Relaxed structures from a DFT study of self-trapped holes (a peroxide at charge +2) in amorphous InGaZnO4

They can include metastable forms and reference structures, such as a clean host or a free molecule. Learned potentials proposed many of the starting structures, and made any amorphous part.

A periodic cell (24 Ga, 24 In, 96 O and 24 Zn atoms, charge +2), relaxed in r2SCAN:
168
Lattice="12.9211 0 0 0 12.9211 0 0 0 12.9211" pbc="T T T"
O 3.609 12.271 0.049
Zn 11.854 5.19 0.118
O 8.325 3.681 0.229
Ga 8.843 6.816 0.186
O 9.035 11.441 0.247
In 3.751 4.586 0.466
O 2.825 6.687 0.476
Ga 9.927 0.065 0.593
O 5.901 7.833 0.607
Ga 4.09 8.157 0.806
O 1.228 11.178 0.863
O 11.423 9.724 1.044
O 6.442 1.484 1.118
O 5.813 4.822 1.096
O 3.48 2.388 1.277
In 7.5 9.836 1.277
O 0.528 2.5 1.386
In 11.994 7.809 1.447
O 9.569 1.625 1.473
Ga 12.471 11.119 1.505
Ga 7.906 2.472 1.581
O 11.446 12.67 1.601
O 12.788 5.86 1.681
O 3.565 9.635 1.734
O 8.099 6.442 1.87
In 11.475 2.616 1.997
Zn 1.691 6.213 2.046
Ga 6.194 6.458 1.963
In 2.914 11.565 2.02
Zn 4.918 1.454 2.347
Ga 2.005 3.031 2.272
O 2.822 4.725 2.398
O 4.476 7.247 2.591
O 10.67 4.315 2.806
O 6.13 10.026 2.82
Zn 9.046 5.22 3.009
O 8.823 9.904 2.975
O 3.756 0.101 3.136
O 0.775 8.304 3.071
O 10.83 7.306 3.189
O 8.115 3.161 3.259
O 12.506 10.986 3.374
Zn 11.878 5.607 3.614
O 4.939 2.793 3.728
In 4.228 9.189 3.669
O 0.903 7.018 3.842
In 11.2 12.62 3.823
O 11.558 1.784 3.943
O 6.189 5.893 3.925
Ga 9.827 8.638 3.916
O 9.107 0.304 4.017
Zn 4.055 5.999 3.993
O 2.482 10.637 4.031
O 1.858 2.703 4.056
Ga 7.248 9.725 4.248
Ga 0.778 9.929 4.223
Zn 9.577 2.244 4.299
In 6.557 3.859 4.388
O 8.155 8.161 4.693
Ga 3.507 2.996 4.859
O 8.597 5.269 4.994
In 2.933 12.725 5.026
O 0.901 0.184 5.125
O 3.392 7.703 5.126
Ga 7.39 6.647 5.211
Ga 7.862 12.75 5.231
In 0.187 2.447 5.304
O 12.078 4.53 5.321
O 5.521 9.443 5.302
O 3.754 4.745 5.383
O 10.645 9.442 5.361
O 6.097 0.16 5.471
Ga 1.641 7.5 5.554
O 7.782 10.887 5.61
O 0.611 9.006 5.83
O 11.236 12.311 5.861
O 3.558 1.6 6.066
O 9.601 2.725 6.162
O 6.321 3.455 6.354
In 10.101 4.744 6.452
In 9.77 11.022 6.487
Zn 4.73 8.038 6.622
In 5.618 11.176 6.619
Ga 12.859 12.639 6.64
O 3.558 11.611 6.656
O 6.474 6.879 6.799
O 1.563 3.581 6.908
In 5.672 1.586 6.995
Zn 0.063 4.914 7.025
O 1.242 6.477 7.028
O 10.456 6.83 7.024
In 11.698 8.498 6.959
O 8.64 12.848 6.966
O 12.907 1.483 7.2
In 3.022 5.091 7.272
Zn 6.662 4.988 7.447
Ga 9.096 1.632 7.51
Zn 2.342 1.967 7.741
Zn 2.248 10.779 7.716
O 0.43 11.255 7.7
O 3.803 6.896 7.967
O 5.49 9.569 8.007
O 11.533 4.298 8.147
O 8.575 5.07 8.093
O 10.672 10.068 8.076
O 5.782 12.598 8.217
Zn 6.692 8.105 8.427
O 4.332 2.048 8.519
O 7.539 1.973 8.506
Zn 12.026 2.365 8.609
Ga 9.374 6.702 8.56
Zn 1.733 7.702 8.703
O 10.315 1.468 8.85
O 2.744 9.324 8.812
O 12.749 8.335 8.939
O 8.452 8.234 9.021
O 2.115 0.531 9.084
Zn 7.363 0.106 9.249
O 5.881 4.941 9.152
O 3.074 4.394 9.267
In 12.372 10.419 9.434
In 4.169 0.152 9.516
Ga 4.403 9.546 9.548
Zn 9.392 9.816 9.547
Zn 7.993 3.695 9.553
In 4.402 6.281 9.921
O 10.464 6.348 9.949
O 8.92 11.794 9.907
Ga 11.265 4.622 10.012
O 11.934 12.48 9.957
In 4.838 3.348 10.066
Ga 10.256 0.209 10.156
O 5.487 8.106 10.197
O 12.745 3.135 10.252
Ga 0.795 12.915 10.256
O 2.226 6.666 10.404
O 9.718 3.717 10.529
In 1.435 4.572 10.514
O 1.112 11.097 10.536
O 4.135 11.153 10.462
O 10.879 9.538 10.832
In 11.79 7.583 10.918
O 6.751 3.183 11.127
O 6.576 12.871 11.101
O 4.387 1.553 11.202
O 12.57 5.534 11.17
O 4.776 4.98 11.595
Zn 7.897 11.544 11.604
O 9.888 0.982 11.827
Zn 6.711 8.15 11.767
O 0.976 0.841 11.864
O 7.613 6.225 11.856
Ga 1.946 7.555 11.986
O 3.273 8.871 12.038
In 2.383 10.736 12.033
Zn 6.247 1.547 12.111
Ga 9.682 2.883 12.138
Zn 5.235 11.648 12.07
Zn 0.151 2.565 12.238
O 2.139 3.605 12.205
Ga 6.733 4.675 12.327
O 6.551 10.304 12.338
O 0.282 8.101 12.41
In 2.822 1.41 12.521
Zn 10.12 9.828 12.589
O 8.565 8.639 12.796
O 11.338 3.326 12.876
O 10.675 6.787 12.915

A periodic cell (24 Ga, 24 In, 96 O and 24 Zn atoms, charge +2), relaxed in HSE06:
168
Lattice="12.9211 0 0 0 12.9211 0 0 0 12.9211" pbc="T T T"
O 10.657 6.789 0.007
O 3.603 12.258 0.042
Zn 11.85 5.205 0.106
O 8.309 3.65 0.211
Ga 8.827 6.823 0.197
O 9.048 11.442 0.251
In 3.736 4.588 0.454
O 2.807 6.693 0.495
Ga 9.938 0.067 0.59
O 5.851 7.794 0.589
Ga 4.066 8.155 0.828
O 1.232 11.189 0.87
O 11.45 9.715 1.041
O 6.441 1.482 1.111
O 5.79 4.82 1.072
O 3.465 2.352 1.265
In 7.545 9.886 1.29
O 0.514 2.476 1.383
O 9.573 1.625 1.467
In 11.976 7.797 1.459
Ga 12.477 11.116 1.515
Ga 7.904 2.461 1.578
O 11.443 12.656 1.598
O 12.755 5.849 1.706
O 3.583 9.639 1.761
Ga 6.175 6.449 1.948
O 8.075 6.418 1.864
In 11.478 2.615 1.994
In 2.913 11.556 2.022
Zn 1.671 6.181 2.055
Zn 4.91 1.452 2.345
Ga 1.999 3.002 2.255
O 2.796 4.69 2.353
O 4.489 7.252 2.617
O 6.161 10.02 2.809
O 10.623 4.253 2.853
Zn 9.005 5.193 3.017
O 8.848 9.91 2.99
O 3.767 0.074 3.138
O 0.727 8.334 3.078
O 10.817 7.295 3.192
O 8.081 3.158 3.255
O 12.51 11.008 3.378
Zn 11.829 5.58 3.61
O 4.916 2.797 3.727
In 4.247 9.205 3.677
O 0.961 7.082 3.801
In 11.186 12.629 3.808
O 11.579 1.773 3.93
O 6.197 5.867 3.932
Ga 9.82 8.622 3.926
O 9.119 0.328 4.023
O 1.849 2.708 4.046
O 2.479 10.636 4.03
Zn 4.1 6.04 4.056
Ga 7.259 9.732 4.248
Ga 0.774 9.942 4.223
Zn 9.598 2.281 4.291
In 6.533 3.837 4.39
O 8.135 8.149 4.665
Ga 3.488 3.01 4.857
O 8.606 5.277 5.015
In 2.946 12.733 5.021
O 3.405 7.732 5.146
O 0.934 0.201 5.151
Ga 7.388 6.639 5.212
Ga 7.894 12.748 5.241
In 0.192 2.437 5.296
O 12.059 4.519 5.318
O 5.532 9.48 5.292
O 3.735 4.752 5.398
O 10.633 9.397 5.383
O 6.134 0.163 5.498
Ga 1.646 7.52 5.544
O 7.812 10.888 5.604
O 0.601 9.008 5.825
O 11.263 12.258 5.823
O 3.577 1.609 6.056
O 9.597 2.73 6.168
O 6.327 3.451 6.351
In 10.097 4.74 6.468
In 9.794 11.003 6.473
Zn 4.729 8.056 6.64
In 5.622 11.191 6.615
O 3.573 11.614 6.631
Ga 12.856 12.647 6.631
O 6.469 6.884 6.794
O 1.566 3.571 6.893
In 5.68 1.591 6.994
Zn 0.064 4.905 7
O 1.238 6.478 6.998
O 10.467 6.818 7.048
In 11.699 8.482 6.97
O 8.69 12.831 6.959
O 12.843 1.492 7.169
In 3.001 5.099 7.28
Ga 9.119 1.614 7.504
Zn 6.664 4.987 7.455
Zn 2.383 1.982 7.739
Zn 2.252 10.802 7.698
O 0.437 11.288 7.715
O 3.766 6.902 7.977
O 5.503 9.573 7.991
O 8.571 5.066 8.115
O 10.69 10.068 8.069
O 11.537 4.311 8.15
O 5.779 12.6 8.219
Zn 6.702 8.108 8.432
O 4.355 2.05 8.519
O 7.561 1.955 8.494
Zn 12.019 2.379 8.606
Ga 9.38 6.692 8.576
Zn 1.749 7.711 8.703
O 2.757 9.342 8.785
O 10.316 1.464 8.863
O 12.757 8.342 8.938
O 8.464 8.23 9.015
O 2.131 0.53 9.073
O 5.802 4.964 9.117
Zn 7.361 0.101 9.255
O 3.03 4.376 9.256
In 12.382 10.42 9.427
In 4.179 0.164 9.517
Ga 4.408 9.563 9.523
Zn 9.413 9.813 9.538
Zn 8.033 3.651 9.556
In 4.383 6.3 9.923
O 8.926 11.794 9.918
Ga 11.278 4.621 10.015
O 10.477 6.346 9.958
O 11.943 12.471 9.964
In 4.818 3.37 10.055
Ga 10.268 0.2 10.159
O 5.471 8.121 10.192
Ga 0.808 12.905 10.236
O 12.75 3.146 10.251
O 2.227 6.67 10.42
O 4.145 11.161 10.446
O 9.74 3.71 10.543
In 1.434 4.573 10.53
O 1.115 11.092 10.537
O 10.891 9.531 10.83
In 11.796 7.583 10.912
O 6.732 3.212 11.1
O 6.577 12.88 11.111
O 4.382 1.566 11.188
O 12.575 5.535 11.168
O 4.746 4.985 11.582
Zn 7.899 11.563 11.617
O 1 0.844 11.834
O 9.904 0.977 11.829
Zn 6.683 8.171 11.792
O 7.604 6.233 11.866
Ga 1.937 7.555 12.002
In 2.372 10.749 12.039
Zn 6.244 1.571 12.098
Ga 9.695 2.878 12.149
O 3.234 8.887 12.075
Zn 5.236 11.637 12.06
Zn 0.155 2.555 12.235
O 2.136 3.603 12.208
Ga 6.721 4.684 12.316
O 0.264 8.062 12.416
O 6.566 10.311 12.361
In 2.83 1.398 12.506
Zn 10.136 9.811 12.597
O 8.562 8.647 12.833
O 11.341 3.332 12.887

A periodic cell (24 Ga, 24 In, 96 O and 24 Zn atoms, charge +1, net moment 1 μB), relaxed in r2SCAN:
168
Lattice="12.9211 0 0 0 12.9211 0 0 0 12.9211" pbc="T T T"
O 3.589 12.297 0.045
Zn 11.895 5.216 0.094
Ga 8.852 6.831 0.158
O 9.05 11.455 0.229
O 8.309 3.669 0.259
In 3.714 4.66 0.477
O 2.827 6.734 0.48
Ga 9.958 0.063 0.594
O 5.925 7.867 0.612
Ga 4.102 8.174 0.787
O 1.222 11.18 0.85
O 6.43 1.485 1.125
O 5.799 4.853 1.107
O 11.393 9.695 1.051
O 3.455 2.451 1.3
In 7.443 9.785 1.266
O 0.512 2.555 1.411
O 9.596 1.635 1.454
In 12.037 7.798 1.47
Ga 12.468 11.074 1.503
Ga 7.914 2.451 1.613
O 12.855 5.867 1.61
O 11.463 12.637 1.602
O 3.603 9.667 1.695
O 8.111 6.513 1.855
In 11.454 2.679 2.022
Ga 6.208 6.472 1.98
In 2.907 11.572 2.013
Zn 1.702 6.448 2.2
Ga 1.981 3.136 2.291
Zn 4.899 1.498 2.353
O 2.802 4.826 2.4
O 4.484 7.263 2.584
O 0.897 8.352 2.768
O 6.096 10.032 2.833
O 10.719 4.383 2.885
O 8.776 9.903 2.947
O 3.738 0.121 3.125
Zn 9.325 5.646 3.08
O 10.743 7.271 3.185
O 8.091 2.949 3.337
O 12.536 10.949 3.369
O 4.952 2.829 3.734
Zn 12.1 5.496 3.655
In 4.193 9.175 3.663
In 11.261 12.594 3.826
O 11.56 1.77 3.935
O 6.186 5.896 3.919
Ga 9.801 8.672 3.892
O 9.15 0.216 4.03
Zn 4.008 5.967 3.958
O 2.488 10.619 4.005
O 1.86 2.742 4.067
O 0.866 6.393 4.094
Ga 0.821 9.766 4.06
Ga 7.215 9.723 4.249
Zn 9.59 2.171 4.33
In 6.619 3.871 4.367
O 8.134 8.164 4.68
Ga 3.52 3.004 4.865
O 8.62 5.301 4.963
In 2.922 12.718 5.01
O 0.895 0.21 5.125
O 3.327 7.669 5.099
Ga 7.375 6.647 5.208
Ga 7.852 12.742 5.213
In 0.196 2.423 5.327
O 5.487 9.419 5.31
O 10.609 9.47 5.337
O 12.061 4.398 5.419
O 3.775 4.744 5.406
O 6.091 0.159 5.463
Ga 1.566 7.332 5.505
O 7.751 10.878 5.618
O 0.561 8.879 5.691
O 11.246 12.327 5.875
O 3.559 1.591 6.06
O 9.568 2.715 6.173
O 6.335 3.458 6.338
In 10.097 4.726 6.446
In 9.76 11.047 6.475
Zn 4.687 8.012 6.587
In 5.61 11.171 6.619
O 3.55 11.607 6.638
Ga 12.873 12.62 6.647
O 6.465 6.874 6.793
O 1.574 3.565 6.948
In 11.702 8.517 6.911
In 5.669 1.594 6.985
O 10.479 6.829 7.007
O 8.619 12.852 6.962
Zn 0.067 4.887 7.077
O 1.248 6.449 7.117
O 0.007 1.455 7.239
In 3.026 5.084 7.284
Zn 6.649 4.985 7.441
Ga 9.072 1.633 7.525
Zn 2.345 1.949 7.749
Zn 2.267 10.747 7.702
O 0.442 11.197 7.657
O 3.844 6.881 7.967
O 5.477 9.584 8.021
O 8.575 5.083 8.074
O 10.669 10.08 8.053
O 11.51 4.288 8.178
O 5.773 12.604 8.211
Zn 6.678 8.115 8.398
O 4.337 2.049 8.524
O 7.52 1.981 8.52
Ga 9.38 6.718 8.529
Zn 12.021 2.359 8.624
Zn 1.711 7.694 8.705
O 2.738 9.309 8.827
O 10.299 1.475 8.857
O 12.731 8.35 8.918
O 8.447 8.249 8.977
O 2.12 0.521 9.1
Zn 7.352 0.109 9.249
O 5.917 4.923 9.171
O 3.092 4.4 9.284
In 12.373 10.424 9.418
In 4.175 0.158 9.531
Zn 9.388 9.825 9.527
Zn 7.963 3.727 9.564
Ga 4.397 9.539 9.567
In 4.411 6.273 9.924
O 8.911 11.804 9.906
O 11.938 12.495 9.923
Ga 11.234 4.634 10.021
O 10.433 6.367 9.95
In 4.837 3.345 10.083
Ga 10.255 0.21 10.157
O 5.498 8.099 10.194
Ga 0.793 0.01 10.277
O 12.741 3.127 10.271
O 2.231 6.664 10.403
In 1.427 4.573 10.503
O 1.098 11.11 10.542
O 4.13 11.157 10.466
O 9.689 3.731 10.55
O 10.867 9.561 10.818
In 11.778 7.601 10.904
O 12.559 5.548 11.131
O 6.559 12.882 11.097
O 4.37 1.562 11.217
O 6.74 3.181 11.151
O 4.771 4.99 11.607
Zn 7.888 11.564 11.617
Zn 6.719 8.131 11.747
O 9.911 0.989 11.827
O 0.967 0.862 11.882
O 7.61 6.208 11.856
Ga 1.947 7.569 11.978
O 3.288 8.882 11.999
In 2.378 10.736 12.031
Zn 6.235 1.548 12.129
Zn 5.216 11.666 12.085
Ga 9.672 2.887 12.159
O 2.126 3.63 12.207
Zn 0.14 2.589 12.263
O 6.534 10.332 12.345
Ga 6.728 4.667 12.357
O 0.285 8.145 12.355
In 2.809 1.448 12.552
Zn 10.11 9.833 12.586
O 8.543 8.649 12.74
O 11.323 3.36 12.889
O 10.682 6.805 12.906

A periodic cell (24 Ga, 24 In, 96 O and 24 Zn atoms, charge +1, net moment 1 μB), relaxed in HSE06:
168
Lattice="12.9211 0 0 0 12.9211 0 0 0 12.9211" pbc="T T T"
O 3.583 12.281 0.042
Zn 11.88 5.23 0.083
O 8.298 3.643 0.237
Ga 8.838 6.84 0.166
O 9.069 11.463 0.231
In 3.709 4.659 0.465
O 2.83 6.736 0.483
Ga 9.971 0.07 0.594
O 5.903 7.858 0.616
Ga 4.092 8.174 0.808
O 1.227 11.183 0.864
O 11.42 9.692 1.044
O 6.434 1.49 1.124
O 5.784 4.857 1.082
O 3.445 2.419 1.292
In 7.448 9.798 1.277
O 0.505 2.553 1.415
O 9.607 1.639 1.456
In 12.013 7.794 1.471
Ga 12.475 11.073 1.517
Ga 7.92 2.446 1.61
O 12.836 5.884 1.601
O 11.464 12.629 1.603
O 3.6 9.656 1.73
O 8.097 6.488 1.851
In 11.458 2.696 2.024
Ga 6.2 6.461 1.974
In 2.91 11.557 2.018
Zn 1.69 6.406 2.177
Ga 1.985 3.112 2.282
Zn 4.895 1.49 2.355
O 2.8 4.798 2.374
O 4.496 7.258 2.603
O 0.85 8.353 2.805
O 6.103 10.025 2.83
O 10.725 4.386 2.878
O 8.777 9.899 2.951
O 3.743 0.093 3.129
Zn 9.311 5.625 3.086
O 10.727 7.271 3.179
O 8.087 2.97 3.328
O 12.529 10.963 3.377
O 4.937 2.823 3.739
Zn 12.083 5.534 3.66
In 4.195 9.176 3.678
In 11.247 12.611 3.808
O 11.563 1.773 3.926
O 6.193 5.863 3.92
Ga 9.784 8.659 3.898
O 9.149 0.229 4.033
Zn 4.024 5.971 3.982
O 2.476 10.613 4.007
O 1.855 2.748 4.064
O 0.876 6.449 4.067
Ga 0.803 9.786 4.085
Zn 9.588 2.185 4.332
Ga 7.212 9.724 4.25
In 6.602 3.846 4.367
O 8.109 8.15 4.655
Ga 3.507 3.008 4.871
O 8.634 5.309 4.983
In 2.926 12.724 5.008
O 0.918 0.226 5.141
O 3.331 7.681 5.108
Ga 7.372 6.634 5.205
Ga 7.871 12.729 5.224
In 0.19 2.431 5.318
O 5.485 9.444 5.306
O 12.048 4.397 5.415
O 3.764 4.742 5.421
O 10.591 9.428 5.354
O 6.118 0.155 5.492
Ga 1.566 7.35 5.499
O 7.77 10.872 5.613
O 0.552 8.886 5.708
O 11.266 12.28 5.835
O 3.574 1.592 6.056
O 9.564 2.714 6.183
O 6.343 3.448 6.334
In 10.1 4.718 6.457
In 9.78 11.029 6.459
Zn 4.688 8.017 6.594
In 5.606 11.179 6.619
O 3.556 11.603 6.614
Ga 12.867 12.635 6.634
O 6.464 6.872 6.786
O 1.579 3.561 6.939
In 11.696 8.504 6.924
In 5.675 1.594 6.988
O 10.492 6.816 7.026
O 8.661 12.832 6.953
Zn 0.067 4.884 7.057
O 1.248 6.452 7.101
O 12.873 1.47 7.207
In 3.009 5.091 7.289
Zn 6.655 4.98 7.446
Ga 9.092 1.611 7.523
Zn 2.376 1.964 7.749
Zn 2.261 10.763 7.687
O 0.443 11.241 7.676
O 3.826 6.879 7.97
O 5.492 9.585 8.009
O 10.682 10.083 8.045
O 8.576 5.077 8.089
O 11.514 4.298 8.181
O 5.765 12.603 8.215
Zn 6.689 8.114 8.398
O 7.54 1.96 8.511
O 4.356 2.051 8.526
Ga 9.388 6.706 8.54
Zn 12.014 2.372 8.622
Zn 1.72 7.7 8.703
O 2.752 9.318 8.796
O 10.303 1.464 8.867
O 12.734 8.363 8.918
O 8.459 8.243 8.966
O 2.13 0.528 9.095
O 5.862 4.935 9.147
Zn 7.344 0.099 9.259
O 3.06 4.389 9.278
In 12.379 10.429 9.415
In 4.178 0.169 9.532
Ga 4.401 9.552 9.541
Zn 9.406 9.822 9.52
Zn 7.997 3.689 9.562
In 4.399 6.282 9.918
O 8.912 11.805 9.92
O 11.945 12.487 9.944
Ga 11.248 4.637 10.022
O 10.448 6.369 9.954
In 4.823 3.362 10.075
Ga 10.262 0.202 10.164
O 5.48 8.109 10.191
Ga 0.803 0.004 10.266
O 12.753 3.139 10.268
O 2.238 6.669 10.412
O 4.135 11.163 10.447
In 1.43 4.577 10.52
O 1.103 11.108 10.541
O 9.711 3.726 10.556
O 10.876 9.556 10.817
In 11.786 7.605 10.896
O 6.726 3.202 11.129
O 12.567 5.551 11.126
O 6.558 12.888 11.111
O 4.366 1.571 11.207
O 4.75 4.993 11.593
Zn 7.891 11.584 11.639
O 9.923 0.99 11.83
Zn 6.696 8.143 11.764
O 0.992 0.865 11.863
O 7.6 6.218 11.865
Ga 1.948 7.573 11.986
O 3.263 8.902 12.037
In 2.363 10.747 12.039
Zn 6.236 1.568 12.122
Zn 5.214 11.655 12.069
Ga 9.687 2.885 12.163
O 2.131 3.63 12.212
Zn 0.148 2.582 12.263
Ga 6.722 4.673 12.344
O 0.28 8.124 12.346
O 6.544 10.338 12.365
In 2.82 1.438 12.541
Zn 10.118 9.827 12.594
O 8.538 8.657 12.769
O 11.329 3.363 12.893
O 10.664 6.812 12.908

A periodic cell (24 Ga, 24 In, 96 O and 24 Zn atoms, charge +1, net moment 1 μB), relaxed in HSE06:
168
Lattice="12.9211 0 0 0 12.9211 0 0 0 12.9211" pbc="T T T"
O 10.683 6.838 0.027
Zn 11.825 5.234 0.075
O 3.605 12.294 0.051
Ga 8.85 6.86 0.182
O 8.337 3.66 0.259
O 9.059 11.483 0.259
In 3.709 4.704 0.48
O 2.812 6.753 0.526
Ga 9.982 0.079 0.619
O 5.9 7.83 0.632
Ga 4.095 8.169 0.832
O 1.239 11.239 0.844
O 11.416 9.739 1.023
O 5.8 4.862 1.109
O 6.472 1.501 1.164
O 3.469 2.438 1.307
In 7.495 9.855 1.3
O 0.547 2.544 1.413
O 9.635 1.65 1.491
In 12.07 7.853 1.483
Ga 12.498 11.088 1.517
Ga 7.953 2.472 1.632
O 11.49 12.662 1.619
O 12.787 5.794 1.667
O 3.683 9.686 1.724
O 8.136 6.494 1.869
In 11.509 2.649 2.005
Ga 6.225 6.466 2.002
In 2.915 11.549 2.024
Ga 2.009 3.146 2.293
Zn 4.903 1.483 2.363
O 2.793 4.834 2.367
Zn 1.707 6.53 2.369
O 4.508 7.256 2.641
O 0.874 8.399 2.606
O 10.984 4.595 2.673
O 6.143 10.031 2.846
O 8.814 9.966 2.978
O 3.751 0.089 3.135
Zn 9.446 5.788 3.114
O 10.797 7.346 3.218
O 8.186 3.042 3.337
O 12.548 10.961 3.375
In 4.216 9.183 3.69
O 4.972 2.805 3.755
Zn 12.263 5.53 3.841
In 11.288 12.612 3.823
O 11.551 1.818 3.929
O 6.247 5.865 3.935
Ga 9.828 8.735 3.911
Zn 4.004 5.971 4.017
Ga 0.825 9.681 3.95
O 2.482 10.588 3.992
O 9.158 0.206 4.056
O 1.885 2.74 4.068
O 1.1 6.102 4.243
Ga 7.235 9.736 4.275
Zn 9.571 2.118 4.4
In 6.627 3.846 4.356
O 8.152 8.166 4.635
Ga 3.534 3 4.881
O 8.761 5.363 4.948
In 2.924 12.71 5.003
O 0.913 0.239 5.13
O 3.353 7.686 5.136
Ga 7.441 6.638 5.198
In 0.23 2.428 5.337
O 5.511 9.45 5.317
Ga 7.872 12.724 5.251
O 10.608 9.49 5.379
O 6.122 0.16 5.506
O 12.01 4.347 5.455
O 3.86 4.714 5.456
Ga 1.583 7.283 5.505
O 0.532 8.801 5.609
O 7.782 10.875 5.651
O 11.267 12.346 5.859
O 3.581 1.58 6.065
O 9.556 2.719 6.216
O 6.422 3.437 6.331
In 10.104 4.721 6.501
In 9.796 11.073 6.493
Zn 4.723 8.009 6.591
In 5.613 11.182 6.635
O 3.561 11.594 6.609
Ga 12.89 12.631 6.641
O 6.527 6.876 6.777
O 1.594 3.567 6.937
In 11.731 8.537 6.91
In 5.685 1.606 7
O 10.543 6.838 7.04
O 8.657 12.855 6.98
Zn 0.087 4.898 7.064
O 0.008 1.463 7.234
O 1.282 6.455 7.175
In 3.03 5.093 7.293
Zn 6.659 4.991 7.438
Ga 9.082 1.633 7.567
Zn 2.38 1.956 7.75
Zn 2.277 10.738 7.681
O 0.454 11.208 7.651
O 3.924 6.842 7.973
O 5.509 9.588 8.021
O 8.598 5.113 8.081
O 10.704 10.107 8.059
O 11.534 4.303 8.193
O 5.771 12.611 8.229
Zn 6.709 8.121 8.402
O 4.367 2.062 8.537
Ga 9.418 6.739 8.536
O 7.537 1.98 8.555
Zn 12.036 2.374 8.627
Zn 1.711 7.701 8.741
O 2.775 9.295 8.79
O 10.323 1.472 8.882
O 12.74 8.379 8.936
O 8.48 8.265 8.964
O 2.146 0.521 9.099
O 5.954 4.897 9.185
Zn 7.343 0.117 9.284
O 3.098 4.407 9.292
In 12.392 10.441 9.423
In 4.188 0.173 9.547
Zn 9.42 9.841 9.524
Zn 7.949 3.758 9.589
Ga 4.417 9.544 9.551
In 4.44 6.273 9.926
O 8.925 11.819 9.936
Ga 11.252 4.643 10.025
O 10.452 6.377 9.968
O 11.964 12.497 9.952
In 4.837 3.357 10.104
Ga 10.279 0.21 10.18
O 5.503 8.109 10.205
Ga 0.824 0.009 10.279
O 12.776 3.151 10.269
O 2.251 6.676 10.432
In 1.448 4.596 10.524
O 1.124 11.111 10.541
O 4.149 11.158 10.456
O 9.705 3.737 10.552
O 10.885 9.565 10.822
In 11.793 7.614 10.9
O 12.564 5.548 11.145
O 6.564 12.895 11.134
O 4.375 1.57 11.223
O 6.727 3.202 11.189
O 4.766 5.012 11.61
Zn 7.9 11.591 11.647
O 9.929 0.993 11.85
Zn 6.696 8.162 11.798
O 1.011 0.879 11.867
O 7.62 6.224 11.884
Ga 1.958 7.575 12.014
O 3.264 8.906 12.048
In 2.387 10.76 12.043
Zn 5.225 11.65 12.084
Zn 6.243 1.566 12.161
Ga 9.693 2.89 12.154
O 2.145 3.646 12.216
Zn 0.18 2.606 12.252
Ga 6.737 4.686 12.379
O 0.272 8.078 12.375
O 6.561 10.339 12.38
In 2.833 1.446 12.569
Zn 10.119 9.845 12.587
O 8.547 8.675 12.793
O 11.341 3.349 12.895
